Relaxed structures: Pnma LaGaO3(110) on P63mc BeO(0001)B

1 cell of LaGaO3(110) on 8 of BeO(0001)B, with [001] along [11-20]; the film is strained by −2.1% and −2.4% in the plane and +1.8% along its normal. The learned potential PET-MAD placed the film on the substrate, for up to three pairs of terminations. DFT then relaxed up to 6 Å on each side of the interface, with the rest of the substrate held and the rest of the film rigid, and the same atoms of each slab alone.

The interface (72 Be, 18 Ga, 18 La and 126 O atoms), relaxed in r2SCAN+rVV10:
234
Lattice="5.3774 0 0 0 9.3139 0 0 0 53.76" pbc="T T F"
Be 2.721 1.573 6.525
Be 5.344 1.572 6.525
Be 4.033 3.843 6.526
Be 0.032 6.23 6.525
Be 2.655 6.229 6.525
Be 1.345 8.5 6.526
O 1.345 0.776 6.682
O 4.032 0.836 6.722
O 2.739 3.077 6.722
O 5.326 3.075 6.722
O 4.033 5.433 6.682
O 1.344 5.493 6.722
O 0.051 7.734 6.722
O 2.637 7.732 6.722
Be 4.034 0.738 8.322
Be 0.033 3.122 8.321
Be 2.657 3.123 8.322
Be 1.345 5.395 8.322
Be 2.722 7.779 8.321
Be 5.346 7.78 8.322
Be 1.345 0.775 8.438
Be 4.034 5.432 8.438
O 0.006 1.547 8.893
O 2.683 1.548 8.893
O 1.344 3.88 8.91
O 4.033 3.886 8.893
O 2.695 6.204 8.893
O 5.372 6.205 8.893
O 1.345 8.543 8.893
O 4.033 8.537 8.91
Be 0 1.552 10.539
Be 2.689 1.552 10.539
Be 1.344 3.881 10.539
Be 4.033 3.881 10.539
Be 0 6.209 10.539
Be 2.689 6.209 10.539
Be 1.344 8.538 10.539
Be 4.033 8.538 10.539
O 1.344 0.776 11.072
O 4.033 0.776 11.072
O 0 3.105 11.072
O 2.689 3.105 11.072
O 1.344 5.433 11.072
O 4.033 5.433 11.072
O 0 7.762 11.072
O 2.689 7.762 11.072
Be 1.344 0.776 12.722
Be 4.033 0.776 12.722
Be 0 3.105 12.722
Be 2.689 3.105 12.722
Be 1.344 5.433 12.722
Be 4.033 5.433 12.722
Be 0 7.762 12.722
Be 2.689 7.762 12.722
O 0 1.552 13.255
O 2.689 1.552 13.255
O 1.344 3.881 13.255
O 4.033 3.881 13.255
O 0 6.209 13.255
O 2.689 6.209 13.255
O 1.344 8.538 13.255
O 4.033 8.538 13.255
Be 0 1.552 14.905
Be 2.689 1.552 14.905
Be 1.344 3.881 14.905
Be 4.033 3.881 14.905
Be 0 6.209 14.905
Be 2.689 6.209 14.905
Be 1.344 8.538 14.905
Be 4.033 8.538 14.905
O 1.344 0.776 15.438
O 4.033 0.776 15.438
O 0 3.105 15.438
O 2.689 3.105 15.438
O 1.344 5.433 15.438
O 4.033 5.433 15.438
O 0 7.762 15.438
O 2.689 7.762 15.438
Be 1.344 0.776 17.088
Be 4.033 0.776 17.088
Be 0 3.105 17.088
Be 2.689 3.105 17.088
Be 1.344 5.433 17.088
Be 4.033 5.433 17.088
Be 0 7.762 17.088
Be 2.689 7.762 17.088
O 0 1.552 17.621
O 2.689 1.552 17.621
O 1.344 3.881 17.621
O 4.033 3.881 17.621
O 0 6.209 17.621
O 2.689 6.209 17.621
O 1.344 8.538 17.621
O 4.033 8.538 17.621
Be 0 1.552 19.271
Be 2.689 1.552 19.271
Be 1.344 3.881 19.271
Be 4.033 3.881 19.271
Be 0 6.209 19.271
Be 2.689 6.209 19.271
Be 1.344 8.538 19.271
Be 4.033 8.538 19.271
O 1.344 0.776 19.805
O 4.033 0.776 19.805
O 0 3.105 19.805
O 2.689 3.105 19.805
O 1.344 5.433 19.805
O 4.033 5.433 19.805
O 0 7.762 19.805
O 2.689 7.762 19.805
Be 2.695 3.094 21.441
Be 5.375 3.089 21.436
Be 1.338 5.446 21.424
Be 4.036 5.432 21.442
Be 1.341 0.774 21.455
Be 4.035 0.762 21.452
Be 2.687 7.79 21.457
Be 5.373 7.783 21.461
O 2.689 6.212 21.937
O 0 1.552 21.98
O 2.688 1.556 21.99
O 1.344 3.883 21.952
O 4.039 3.864 22.017
O 5.371 6.218 21.993
O 4.037 8.535 21.993
O 1.331 8.559 22.032
Be 1.325 3.936 23.536
Be 2.673 6.304 23.522
Be 2.761 1.49 23.628
Be 5.311 1.487 23.617
Be 5.372 6.203 23.628
Be 4.073 3.835 23.663
Be 1.383 8.565 23.747
Be 3.982 8.559 23.71
O 4.034 0.771 24.144
O 1.347 5.441 24.096
O 2.678 7.749 24.132
O 0.075 3.073 24.212
O 2.626 3.122 24.242
O 4.024 5.407 24.158
O 1.351 0.897 24.267
O 5.372 7.756 24.268
Be 1.327 2.337 25.045
Be 5.332 7.453 25.774
La 2.677 5.129 26.012
O 1.47 2.726 26.607
O 1.208 7.014 26.628
O 4.059 7.163 26.658
Ga 2.618 7.922 27.568
Ga 0.151 3.3 27.694
O 4.061 4.335 27.861
O 1.432 9.09 28.48
La 2.691 1.809 28.709
La 5.324 6.571 28.652
O 3.95 8.782 28.822
O 5.056 1.976 28.888
O 2.502 6.562 28.931
O 1.262 4.157 28.957
Ga 0.032 0.281 29.727
Ga 2.702 4.956 29.897
O 4.314 5.62 30.677
O 1.416 1.162 30.838
O 3.055 3.274 30.788
O 0.321 7.966 30.882
La 2.741 8.056 30.894
O 4.117 0.803 31.148
La 0.089 3.371 31.08
O 1.592 5.551 31.346
Ga 2.765 1.8 32.09
Ga 0.048 6.441 32.101
O 3.918 7.35 32.925
La 0.031 0.186 33.133
O 1.504 2.833 33.17
O 5.096 4.881 33.199
O 2.408 0.273 33.284
O 4.19 2.325 33.319
La 2.72 4.969 33.355
O 1.228 7.121 33.561
Ga 0.064 3.353 34.385
Ga 2.753 8.01 34.384
O 4.278 8.897 35.21
La 2.787 1.737 35.417
O 1.313 4.381 35.456
O 3.098 6.432 35.481
O 0.41 1.821 35.567
O 4.004 3.875 35.601
La 0.099 6.522 35.639
O 1.591 8.673 35.845
Ga 0.065 0.246 36.668
Ga 2.754 4.904 36.668
O 3.918 1.138 37.492
La 0.031 3.288 37.699
O 1.504 5.934 37.736
O 5.096 7.983 37.765
O 2.408 3.374 37.851
O 4.19 5.426 37.885
La 2.72 8.071 37.921
O 1.228 0.909 38.128
Ga 2.753 1.798 38.95
Ga 0.064 6.455 38.951
O 4.278 2.684 39.777
O 3.098 0.219 40.047
La 2.787 4.839 39.983
O 1.313 7.482 40.023
O 0.41 4.923 40.133
La 0.099 0.309 40.206
O 4.004 6.976 40.168
O 1.591 2.46 40.411
Ga 0.065 3.347 41.234
Ga 2.754 8.005 41.234
O 3.874 4.157 42.019
La 0.056 6.451 42.227
O 1.454 9.02 42.265
La 2.749 1.788 42.432
O 5.141 1.775 42.393
O 2.434 6.465 42.373
O 4.152 8.582 42.47
O 1.218 4.033 42.681
Ga 2.755 4.894 43.45
Ga 0.084 0.191 43.632
O 4.331 5.685 44.16
O 1.388 1.247 44.58
O 0.432 7.881 44.61
La 2.823 7.884 44.591
La 0.133 3.366 44.685
O 3.091 3.37 44.655
O 4.03 0.768 44.798
O 1.66 5.591 45.002
Ga 2.795 1.752 45.689
Ga 5.29 6.347 45.663
O 3.733 7.012 46.516
O 5.227 4.686 46.66
La 2.856 4.776 46.901
O 2.581 2.541 47.239

The strained slab of Pnma LaGaO3(110) alone (18 Ga, 18 La and 54 O atoms), relaxed in r2SCAN+rVV10:
90
Lattice="5.3774 0 0 0 9.3139 0 0 0 34.56" pbc="T T F"
O 2.951 7.232 6.749
La 2.661 5.008 6.979
O 0.274 5.149 7.282
O 1.734 2.821 7.437
Ga 0.192 3.497 8.289
Ga 2.693 8.066 8.272
O 3.818 4.25 8.919
O 1.441 9.066 9.121
O 5.054 1.964 9.346
O 2.384 6.495 9.344
La 5.36 6.481 9.251
La 2.67 1.949 9.363
O 4.088 8.606 9.371
O 1.153 4.159 9.788
Ga 0.029 0.333 10.32
Ga 2.732 4.947 10.494
O 4.279 5.799 11.253
O 1.347 1.254 11.463
La 2.737 8.038 11.515
O 0.35 8.058 11.549
O 3.059 3.368 11.564
O 4.045 0.815 11.685
La 0.057 3.393 11.726
O 1.616 5.668 11.941
Ga 2.739 1.826 12.707
Ga 0.048 6.489 12.713
O 3.898 7.374 13.54
La 0.011 0.21 13.747
O 1.485 2.857 13.784
O 5.077 4.905 13.813
O 2.388 0.296 13.899
O 4.17 2.349 13.934
La 2.7 4.993 13.969
O 1.208 7.145 14.176
Ga 0.044 3.377 14.999
Ga 2.734 8.034 14.998
O 4.258 8.92 15.825
La 2.767 1.761 16.032
O 1.293 4.405 16.071
O 3.078 6.456 16.096
O 0.39 1.845 16.181
O 3.985 3.898 16.216
La 0.079 6.545 16.254
O 1.571 8.696 16.459
Ga 0.045 0.27 17.282
Ga 2.735 4.928 17.282
O 3.898 1.161 18.106
La 0.011 3.311 18.313
O 1.485 5.958 18.351
O 5.077 8.006 18.38
O 2.388 3.398 18.465
O 4.17 5.45 18.5
La 2.7 8.094 18.536
O 1.208 0.932 18.742
Ga 2.734 1.822 19.564
Ga 0.044 6.478 19.566
O 4.258 2.708 20.391
La 2.767 4.862 20.598
O 1.293 7.506 20.637
O 3.078 0.243 20.662
O 0.39 4.947 20.747
La 0.079 0.333 20.82
O 3.985 7 20.782
O 1.571 2.484 21.026
Ga 0.045 3.371 21.848
Ga 2.735 8.029 21.849
O 3.854 4.181 22.634
La 0.037 6.475 22.841
O 1.434 9.044 22.879
La 2.729 1.812 23.046
O 5.121 1.799 23.008
O 2.415 6.488 22.988
O 4.133 8.606 23.085
O 1.198 4.056 23.295
Ga 2.735 4.918 24.064
Ga 0.065 0.215 24.247
O 4.311 5.708 24.774
O 1.369 1.271 25.195
O 0.413 7.905 25.225
La 2.803 7.908 25.205
La 0.113 3.389 25.299
O 3.071 3.393 25.27
O 4.01 0.792 25.413
O 1.641 5.615 25.616
Ga 2.776 1.775 26.304
Ga 5.27 6.37 26.277
O 3.713 7.035 27.13
O 5.207 4.709 27.274
La 2.836 4.8 27.515
O 2.561 2.565 27.853

The interface (72 Be, 18 Ga, 18 La and 126 O atoms), relaxed in r2SCAN+rVV10:
234
Lattice="5.3774 0 0 0 9.3139 0 0 0 53.76" pbc="T T F"
Be 2.721 1.573 6.722
Be 5.344 1.572 6.723
Be 4.033 3.843 6.724
Be 0.032 6.23 6.722
Be 2.655 6.229 6.723
Be 1.345 8.5 6.724
O 1.345 0.776 6.88
O 4.032 0.836 6.92
O 2.739 3.077 6.92
O 5.326 3.075 6.919
O 4.033 5.433 6.88
O 1.344 5.493 6.92
O 0.051 7.734 6.92
O 2.637 7.732 6.919
Be 4.034 0.738 8.519
Be 0.033 3.122 8.519
Be 2.657 3.123 8.52
Be 1.345 5.395 8.519
Be 2.722 7.779 8.519
Be 5.346 7.78 8.52
Be 1.345 0.775 8.636
Be 4.034 5.432 8.636
O 0.006 1.547 9.091
O 2.683 1.548 9.091
O 1.344 3.88 9.107
O 4.033 3.886 9.091
O 2.695 6.204 9.091
O 5.372 6.205 9.091
O 1.345 8.543 9.091
O 4.033 8.537 9.107
Be 0 1.552 10.736
Be 2.689 1.552 10.736
Be 1.344 3.881 10.736
Be 4.033 3.881 10.736
Be 0 6.209 10.736
Be 2.689 6.209 10.736
Be 1.344 8.538 10.736
Be 4.033 8.538 10.736
O 1.344 0.776 11.269
O 4.033 0.776 11.269
O 0 3.105 11.269
O 2.689 3.105 11.269
O 1.344 5.433 11.269
O 4.033 5.433 11.269
O 0 7.762 11.269
O 2.689 7.762 11.269
Be 1.344 0.776 12.919
Be 4.033 0.776 12.919
Be 0 3.105 12.919
Be 2.689 3.105 12.919
Be 1.344 5.433 12.919
Be 4.033 5.433 12.919
Be 0 7.762 12.919
Be 2.689 7.762 12.919
O 0 1.552 13.452
O 2.689 1.552 13.452
O 1.344 3.881 13.452
O 4.033 3.881 13.452
O 0 6.209 13.452
O 2.689 6.209 13.452
O 1.344 8.538 13.452
O 4.033 8.538 13.452
Be 0 1.552 15.103
Be 2.689 1.552 15.103
Be 1.344 3.881 15.103
Be 4.033 3.881 15.103
Be 0 6.209 15.103
Be 2.689 6.209 15.103
Be 1.344 8.538 15.103
Be 4.033 8.538 15.103
O 1.344 0.776 15.636
O 4.033 0.776 15.636
O 0 3.105 15.636
O 2.689 3.105 15.636
O 1.344 5.433 15.636
O 4.033 5.433 15.636
O 0 7.762 15.636
O 2.689 7.762 15.636
Be 1.344 0.776 17.286
Be 4.033 0.776 17.286
Be 0 3.105 17.286
Be 2.689 3.105 17.286
Be 1.344 5.433 17.286
Be 4.033 5.433 17.286
Be 0 7.762 17.286
Be 2.689 7.762 17.286
O 0 1.552 17.819
O 2.689 1.552 17.819
O 1.344 3.881 17.819
O 4.033 3.881 17.819
O 0 6.209 17.819
O 2.689 6.209 17.819
O 1.344 8.538 17.819
O 4.033 8.538 17.819
Be 0 1.552 19.469
Be 2.689 1.552 19.469
Be 1.344 3.881 19.469
Be 4.033 3.881 19.469
Be 0 6.209 19.469
Be 2.689 6.209 19.469
Be 1.344 8.538 19.469
Be 4.033 8.538 19.469
O 1.344 0.776 20.002
O 4.033 0.776 20.002
O 0 3.105 20.002
O 2.689 3.105 20.002
O 1.344 5.433 20.002
O 4.033 5.433 20.002
O 0 7.762 20.002
O 2.689 7.762 20.002
Be 1.34 0.767 21.639
Be 4.038 0.789 21.628
Be 1.346 5.408 21.649
Be 4.034 5.444 21.63
Be 0 7.754 21.637
Be 2.682 7.759 21.642
Be 0.011 3.111 21.662
Be 2.679 3.12 21.651
O 0.005 1.546 22.195
O 2.688 1.553 22.152
O 1.343 3.857 22.224
O 4.036 3.905 22.195
O 0.005 6.206 22.153
O 2.686 6.215 22.169
O 1.336 8.519 22.206
O 4.031 8.557 22.177
Be 2.64 1.55 23.748
Be 0.068 1.521 23.84
Be 4.035 3.996 23.82
Be 0.084 6.157 23.775
Be 2.611 6.158 23.8
Be 4.051 8.609 23.784
Be 1.3 8.503 23.864
Be 1.344 3.882 24.002
O 1.385 0.739 24.346
O 1.347 5.419 24.327
O 4.008 0.855 24.395
O 2.767 3.074 24.399
O 4.034 5.538 24.373
O 5.295 7.712 24.381
O 2.75 7.77 24.42
O 5.293 3.062 24.451
Be 4.095 6.908 25.225
Be 4.014 2.437 25.257
La 2.588 0.015 26.472
O 3.795 2.179 26.777
O 3.821 7.084 26.751
O 0.346 9.285 26.939
Ga 5.249 1.53 27.839
Ga 2.711 6.294 27.931
O 1.294 5.275 28.357
La 2.732 3.24 28.826
La 5.289 7.797 28.85
O 2.286 7.889 28.81
O 1.528 1.259 28.906
O 4.167 0.571 29.018
O 5.107 3.111 28.979
O 3.923 5.621 29.181
Ga 0.082 4.743 29.94
Ga 2.657 0.091 30.025
O 1.561 3.897 30.848
O 0.384 6.329 31.043
La 0.04 1.723 31.068
O 3.889 8.326 31.116
O 3.018 1.63 31.218
O 1.221 8.915 31.194
La 2.752 6.224 31.312
O 4.238 4.093 31.448
Ga 2.717 3.199 32.298
Ga 0.013 7.851 32.258
O 1.192 2.306 33.113
La 2.682 0.156 33.32
O 2.37 4.775 33.387
O 4.155 6.823 33.358
O 5.058 0.07 33.472
La 5.37 4.687 33.543
O 1.463 7.331 33.507
O 3.878 2.535 33.749
Ga 0.027 1.646 34.571
Ga 2.715 6.303 34.573
O 1.552 0.76 35.398
O 3.964 5.275 35.644
La 0.06 7.919 35.605
O 0.371 3.225 35.669
La 2.75 3.135 35.827
O 1.278 5.782 35.789
O 3.06 7.835 35.754
O 4.242 0.984 36.033
Ga 2.715 0.097 36.855
Ga 0.028 4.752 36.855
O 1.192 8.519 37.679
O 4.155 3.722 37.924
La 2.682 6.369 37.886
O 2.37 1.674 37.953
O 5.058 6.282 38.038
La 5.37 1.586 38.109
O 1.463 4.23 38.073
O 3.878 8.748 38.315
Ga 2.715 3.202 39.139
Ga 0.027 7.859 39.137
O 1.552 6.972 39.964
O 0.371 0.123 40.235
O 3.964 2.174 40.21
La 0.06 4.818 40.171
O 3.06 4.734 40.321
La 2.75 0.033 40.393
O 1.278 2.68 40.355
O 4.242 7.196 40.599
Ga 0.028 1.651 41.422
Ga 2.715 6.309 41.421
O 1.192 5.407 42.262
O 4.175 0.57 42.431
La 2.678 3.275 42.396
O 2.387 7.867 42.518
O 1.505 1.164 42.605
O 5.057 3.158 42.676
La 5.37 7.795 42.665
O 3.883 5.601 42.841
Ga 2.77 0.099 43.659
Ga 5.356 4.763 43.76
O 1.523 3.892 44.523
O 0.3 6.404 44.736
O 3.222 1.628 44.791
O 3.916 8.307 44.803
O 1.273 9.011 44.797
La 0.178 1.765 44.859
La 2.715 6.259 44.91
O 4.155 4.212 45.368
Ga 2.733 3.172 45.774
Ga 0.235 7.899 45.953
O 1.842 7.313 46.834
O 1.704 2.256 46.908
La 2.745 0.094 46.958
O 5.017 9.261 47.052

The strained slab of Pnma LaGaO3(110) alone (18 Ga, 18 La and 54 O atoms), relaxed in r2SCAN+rVV10:
90
Lattice="5.3774 0 0 0 9.3139 0 0 0 33.6" pbc="T T F"
O 0.404 0.201 6.629
La 2.684 0.092 6.663
O 3.709 7.266 6.738
O 3.607 2.167 6.816
Ga 5.201 1.591 7.712
Ga 2.701 6.332 7.872
O 1.279 5.292 8.275
La 2.708 3.244 8.737
O 1.507 1.198 8.842
La 5.263 7.75 8.78
O 4.154 0.491 8.864
O 5.126 3.098 8.915
O 2.215 7.866 8.867
O 3.912 5.612 9.116
Ga 0.072 4.737 9.887
Ga 2.658 0.092 9.991
O 1.547 3.906 10.805
La 0.053 1.713 10.997
O 0.377 6.348 10.96
O 3.916 8.338 11.047
O 3.042 1.643 11.129
La 2.745 6.232 11.249
O 1.251 8.939 11.207
O 4.237 4.101 11.39
Ga 2.719 3.2 12.235
Ga 0.017 7.854 12.206
O 1.193 2.302 13.055
La 2.683 0.152 13.262
O 2.371 4.771 13.329
O 4.157 6.819 13.3
O 5.06 0.065 13.414
O 1.464 7.327 13.449
La 5.372 4.683 13.485
O 3.88 2.531 13.691
Ga 0.028 1.642 14.513
Ga 2.716 6.299 14.515
O 1.553 0.755 15.34
La 0.061 7.915 15.547
O 0.373 3.22 15.611
O 3.965 5.271 15.586
O 1.279 5.777 15.731
O 3.062 7.83 15.697
La 2.752 3.13 15.769
O 4.243 0.979 15.975
Ga 2.717 0.092 16.797
Ga 0.029 4.748 16.797
O 1.193 8.514 17.621
La 2.683 6.364 17.828
O 2.371 1.669 17.895
O 4.157 3.717 17.866
O 1.464 4.225 18.015
O 5.06 6.278 17.98
La 5.372 1.581 18.051
O 3.88 8.743 18.257
Ga 2.716 3.197 19.081
Ga 0.028 7.854 19.08
O 1.553 6.968 19.906
La 0.061 4.813 20.113
O 0.373 0.119 20.177
O 3.965 2.169 20.152
La 2.752 0.029 20.335
O 1.279 2.676 20.297
O 3.062 4.729 20.263
O 4.243 7.191 20.541
Ga 0.029 1.646 21.364
Ga 2.717 6.304 21.363
O 1.194 5.402 22.204
La 2.68 3.27 22.338
O 4.177 0.565 22.373
O 1.507 1.159 22.547
O 2.389 7.862 22.46
O 5.058 3.154 22.618
La 5.372 7.79 22.607
O 3.885 5.596 22.783
Ga 2.771 0.095 23.601
Ga 5.358 4.759 23.702
O 1.525 3.888 24.465
O 3.224 1.623 24.734
O 0.302 6.399 24.678
O 3.917 8.303 24.745
O 1.275 9.007 24.74
La 0.18 1.76 24.801
La 2.716 6.255 24.852
O 4.157 4.207 25.31
Ga 2.734 3.167 25.716
Ga 0.237 7.894 25.895
O 1.706 2.251 26.85
O 1.843 7.308 26.776
La 2.746 0.089 26.9
O 5.018 9.257 26.994

The interface (72 Be, 18 Ga, 18 La and 126 O atoms), relaxed in r2SCAN+rVV10:
234
Lattice="5.3774 0 0 0 9.3139 0 0 0 53.76" pbc="T T F"
Be 2.721 1.573 6.658
Be 5.344 1.572 6.659
Be 4.033 3.843 6.66
Be 0.032 6.23 6.658
Be 2.655 6.229 6.659
Be 1.345 8.5 6.66
O 1.345 0.776 6.816
O 4.033 5.433 6.816
O 4.032 0.836 6.856
O 2.739 3.077 6.856
O 5.326 3.075 6.856
O 1.344 5.493 6.856
O 0.051 7.734 6.856
O 2.637 7.732 6.856
Be 4.034 0.738 8.456
Be 0.033 3.122 8.455
Be 2.657 3.123 8.456
Be 1.345 5.395 8.456
Be 2.722 7.779 8.455
Be 5.346 7.78 8.456
Be 1.345 0.775 8.572
Be 4.034 5.432 8.572
O 0.006 1.547 9.027
O 2.683 1.548 9.027
O 1.344 3.88 9.044
O 4.033 3.886 9.027
O 2.695 6.204 9.027
O 5.372 6.205 9.027
O 1.345 8.543 9.027
O 4.033 8.537 9.044
Be 0 1.552 10.673
Be 2.689 1.552 10.673
Be 1.344 3.881 10.673
Be 4.033 3.881 10.673
Be 0 6.209 10.673
Be 2.689 6.209 10.673
Be 1.344 8.538 10.673
Be 4.033 8.538 10.673
O 1.344 0.776 11.206
O 4.033 0.776 11.206
O 0 3.105 11.206
O 2.689 3.105 11.206
O 1.344 5.433 11.206
O 4.033 5.433 11.206
O 0 7.762 11.206
O 2.689 7.762 11.206
Be 1.344 0.776 12.856
Be 4.033 0.776 12.856
Be 0 3.105 12.856
Be 2.689 3.105 12.856
Be 1.344 5.433 12.856
Be 4.033 5.433 12.856
Be 0 7.762 12.856
Be 2.689 7.762 12.856
O 0 1.552 13.389
O 2.689 1.552 13.389
O 1.344 3.881 13.389
O 4.033 3.881 13.389
O 0 6.209 13.389
O 2.689 6.209 13.389
O 1.344 8.538 13.389
O 4.033 8.538 13.389
Be 0 1.552 15.039
Be 2.689 1.552 15.039
Be 1.344 3.881 15.039
Be 4.033 3.881 15.039
Be 0 6.209 15.039
Be 2.689 6.209 15.039
Be 1.344 8.538 15.039
Be 4.033 8.538 15.039
O 1.344 0.776 15.572
O 4.033 0.776 15.572
O 0 3.105 15.572
O 2.689 3.105 15.572
O 1.344 5.433 15.572
O 4.033 5.433 15.572
O 0 7.762 15.572
O 2.689 7.762 15.572
Be 1.344 0.776 17.222
Be 4.033 0.776 17.222
Be 0 3.105 17.222
Be 2.689 3.105 17.222
Be 1.344 5.433 17.222
Be 4.033 5.433 17.222
Be 0 7.762 17.222
Be 2.689 7.762 17.222
O 0 1.552 17.755
O 2.689 1.552 17.755
O 1.344 3.881 17.755
O 4.033 3.881 17.755
O 0 6.209 17.755
O 2.689 6.209 17.755
O 1.344 8.538 17.755
O 4.033 8.538 17.755
Be 0 1.552 19.405
Be 2.689 1.552 19.405
Be 1.344 3.881 19.405
Be 4.033 3.881 19.405
Be 0 6.209 19.405
Be 2.689 6.209 19.405
Be 1.344 8.538 19.405
Be 4.033 8.538 19.405
O 1.344 0.776 19.938
O 4.033 0.776 19.938
O 0 3.105 19.938
O 2.689 3.105 19.938
O 1.344 5.433 19.938
O 4.033 5.433 19.938
O 0 7.762 19.938
O 2.689 7.762 19.938
Be 1.351 0.791 21.564
Be 4.028 0.768 21.578
Be 2.7 3.109 21.597
Be 5.367 3.119 21.586
Be 1.345 5.445 21.564
Be 4.033 5.407 21.584
Be 2.69 7.754 21.57
Be 5.37 7.759 21.576
O 2.693 1.547 22.135
O 0.001 1.554 22.089
O 1.347 3.906 22.125
O 2.693 6.207 22.091
O 5.374 6.214 22.104
O 4.024 8.518 22.145
O 1.343 8.555 22.111
O 4.031 3.858 22.162
Be 5.335 1.555 23.687
Be 1.345 3.996 23.742
Be 2.772 6.157 23.714
Be 5.296 6.154 23.73
Be 1.365 8.604 23.712
Be 2.749 1.525 23.787
Be 3.985 8.508 23.799
Be 4.032 3.884 23.942
O 4.074 0.743 24.275
O 1.32 0.845 24.334
O 0.081 3.082 24.333
O 4.034 5.421 24.27
O 1.343 5.534 24.305
O 2.602 7.711 24.331
O 2.6 3.071 24.39
O 0.065 7.763 24.35
Be 1.321 2.512 25.233
Be 1.387 6.891 25.161
La 5.35 0.016 26.36
O 1.103 2.229 26.737
O 1.094 7.052 26.698
O 3.13 0.032 26.891
Ga 2.517 1.486 27.84
Ga 0.094 6.133 27.903
O 4.177 5 28.47
O 1.168 0.467 28.658
La 2.626 7.792 28.737
O 4.964 7.626 28.942
O 2.441 2.943 29.029
La 0.05 2.96 29.005
O 1.426 5.596 29.073
O 3.971 0.944 29.227
Ga 2.8 4.606 29.921
Ga 0.018 9.245 30.062
O 1.565 8.343 30.857
O 4.123 3.677 31.032
O 3.124 6.146 31.141
La 0.112 6.183 31.139
O 0.422 1.53 31.153
La 2.802 1.507 31.266
O 1.421 4.066 31.282
O 4.275 8.623 31.495
Ga 0.109 3.067 32.302
Ga 2.767 7.733 32.279
O 1.259 6.841 33.124
La 2.749 4.691 33.331
O 4.223 2.044 33.369
O 2.437 9.31 33.398
O 1.531 2.553 33.518
O 5.126 4.605 33.483
La 0.061 9.222 33.554
O 3.946 7.07 33.76
Ga 2.783 1.524 34.584
Ga 0.095 6.181 34.583
O 1.619 5.295 35.409
La 0.128 3.14 35.616
O 4.031 0.496 35.655
O 0.439 7.76 35.68
O 1.345 1.003 35.8
O 3.128 3.056 35.766
La 2.818 7.67 35.838
O 4.309 5.519 36.044
Ga 2.783 4.631 36.866
Ga 0.095 9.287 36.867
O 1.259 3.74 37.69
La 2.749 1.59 37.898
O 4.223 8.257 37.935
O 5.126 1.503 38.05
O 2.437 6.209 37.964
La 0.061 6.121 38.12
O 1.531 8.765 38.084
O 3.946 3.969 38.327
Ga 0.095 3.08 39.149
Ga 2.783 7.737 39.15
O 1.619 2.193 39.975
La 0.128 0.039 40.182
O 0.439 4.658 40.246
O 4.031 6.709 40.221
O 3.128 9.268 40.332
La 2.818 4.568 40.404
O 1.345 7.215 40.366
O 4.309 2.417 40.61
Ga 2.783 1.53 41.433
Ga 0.095 6.186 41.433
O 1.324 0.579 42.243
O 4.163 5.179 42.456
La 2.749 7.765 42.53
La 0.071 3.07 42.582
O 2.444 3.096 42.6
O 5.134 7.718 42.585
O 1.48 5.579 42.657
O 4.023 0.956 42.833
Ga 0.14 9.31 43.645
Ga 2.766 4.643 43.8
O 0.616 1.581 44.736
O 4.163 3.677 44.657
La 0.13 6.233 44.742
O 3.054 6.309 44.71
O 1.436 8.322 44.693
La 2.952 1.534 44.981
O 4.19 8.86 44.967
O 1.422 4.176 45.245
Ga 0.106 3.063 45.825
Ga 3.085 7.687 45.98
O 4.728 7.067 46.809
O 4.588 2.054 46.998
La 0.19 9.185 47.005
O 2.461 8.999 47.11

The strained slab of Pnma LaGaO3(110) alone (18 Ga, 18 La and 54 O atoms), relaxed in r2SCAN+rVV10:
90
Lattice="5.3774 0 0 0 9.3139 0 0 0 33.6" pbc="T T F"
La 0.018 0.065 6.61
O 3.117 0.218 6.584
O 0.953 7.211 6.665
O 0.875 2.166 6.852
Ga 2.502 1.545 7.71
Ga 0.08 6.201 7.846
O 4.139 5.089 8.42
O 1.367 0.388 8.695
La 2.623 7.724 8.699
La 0.061 3.036 8.907
O 4.947 7.673 8.943
O 4.114 0.954 8.984
O 2.502 2.949 8.961
O 1.4 5.583 9.006
Ga 2.798 4.613 9.872
Ga 0.046 9.267 10.018
O 1.532 8.305 10.832
O 4.101 3.686 11.002
O 0.439 1.544 11.075
La 2.822 1.503 11.148
La 0.104 6.187 11.089
O 3.121 6.173 11.057
O 1.415 4.082 11.215
O 4.233 8.689 11.418
Ga 0.112 3.067 12.237
Ga 2.763 7.744 12.225
O 1.262 6.842 13.059
O 4.226 2.045 13.303
La 2.752 4.692 13.266
O 2.44 9.311 13.332
O 5.129 4.605 13.418
O 1.533 2.553 13.452
La 0.063 9.223 13.489
O 3.949 7.071 13.695
Ga 2.785 1.525 14.518
Ga 0.097 6.181 14.517
O 1.622 5.295 15.344
O 4.034 0.497 15.59
La 0.13 3.141 15.55
O 0.442 7.76 15.615
O 1.348 1.003 15.735
O 3.131 3.057 15.7
La 2.82 7.67 15.773
O 4.312 5.519 15.978
Ga 2.786 4.632 16.801
Ga 0.098 9.288 16.801
O 1.262 3.74 17.625
La 2.752 1.59 17.832
O 2.44 6.209 17.899
O 4.226 8.257 17.87
O 5.129 1.504 17.984
O 1.533 8.765 18.019
La 0.063 6.121 18.055
O 3.949 3.97 18.261
Ga 0.097 3.08 19.083
Ga 2.785 7.737 19.085
O 1.622 2.194 19.91
La 0.13 0.039 20.117
O 0.442 4.659 20.181
O 4.034 6.709 20.156
La 2.82 4.569 20.339
O 1.348 7.216 20.301
O 3.131 9.269 20.267
O 4.312 2.418 20.545
Ga 2.786 1.53 21.367
Ga 0.098 6.186 21.367
O 1.327 0.579 22.178
O 4.166 5.18 22.391
La 0.074 3.071 22.516
O 2.447 3.096 22.534
O 5.137 7.719 22.52
La 2.752 7.765 22.465
O 1.483 5.58 22.592
O 4.026 0.957 22.768
Ga 0.143 9.31 23.579
Ga 2.769 4.643 23.734
O 4.166 3.677 24.592
O 3.057 6.31 24.645
O 1.438 8.322 24.628
O 0.618 1.582 24.67
La 0.133 6.234 24.676
La 2.954 1.535 24.916
O 4.193 8.86 24.901
O 1.425 4.177 25.18
Ga 0.109 3.063 25.76
Ga 3.088 7.688 25.915
O 4.73 7.068 26.744
O 4.591 2.054 26.932
La 0.192 9.186 26.939
O 2.464 8.999 27.045
